Relaxed surfaces of Hf3NdS6 (Cmcm)

Miller indices refer to the conventional cell with roughly a = 10.8 Å, b = 6.2 Å, c = 13.2 Å. A slab's termination, or an adsorbate's site, needn't be the most stable one. Unless it was free, the lattice is the bulk crystal's, which may come from another functional.

A (001) slab (12 Hf, 4 Nd and 24 S atoms), relaxed in r2SCAN+rVV10:
40
Lattice="6.2055 0 0 -0.0065 10.7519 0 0 0 28.9306" pbc="T T F"
Nd 2.071 7.159 8.195
S 4.312 7.158 9.486
S 4.142 3.588 9.639
S 0.979 5.258 9.555
S 0.973 9.073 9.556
S 4.131 10.748 9.622
S 1.011 1.799 9.697
Hf 3.12 1.79 11.026
Hf 3.088 5.445 11.033
Hf 3.089 8.874 11.018
Hf 0.021 3.684 11.127
Hf 6.158 7.162 11.077
Hf 0.01 10.675 11.105
S 5.165 1.779 12.592
S 2.061 3.583 12.593
S 2.065 7.145 12.59
S 5.109 8.955 12.631
S 2.091 10.746 12.578
S 5.156 5.435 12.651
Nd 4.124 3.595 14.453
Nd 1.018 8.971 14.478
S 2.057 0.059 16.28
S 5.171 1.769 16.34
S 2.01 3.579 16.299
S 2.059 7.155 16.339
S 5.161 8.959 16.337
S 5.197 5.37 16.353
Hf 3.116 5.299 17.825
Hf 3.121 9.06 17.804
Hf 6.194 0.069 17.898
Hf 3.059 1.786 17.853
Hf 6.195 3.498 17.912
Hf 0.014 7.166 17.905
S 4.111 7.175 19.234
S 1.032 5.372 19.308
S 1.036 8.963 19.292
S 1.213 1.782 19.445
S 4.079 3.697 19.375
S 4.079 10.634 19.376
Nd 5.177 1.783 20.736

A (001) slab (6 Hf, 2 Nd and 12 S atoms), relaxed in r2SCAN+rVV10 with the first 9 atoms held:
20
Lattice="6.2055 0 0 -3.0995 5.376 0 0 0 27.0957" pbc="T T F"
S 4.12 0.029 10.796
S -2.033 3.584 10.796
Nd 2.07 3.583 12.63
S 4.12 0.029 14.465
S 1.02 1.765 14.486
S -2.033 3.584 14.465
Hf 0 0 15.983
Hf 3.121 1.782 15.983
Hf -0.015 3.594 15.983
S 2.068 0.005 7.802
S -1.029 1.794 7.802
S 2.072 3.586 7.807
Hf 3.109 1.794 9.24
Hf 0.001 3.59 9.24
Hf 3.105 5.374 9.243
S 1.022 1.77 10.78
S 5.046 1.79 17.516
S 2.124 3.676 17.495
S -0.97 5.265 17.516
Nd 1.027 1.777 18.909
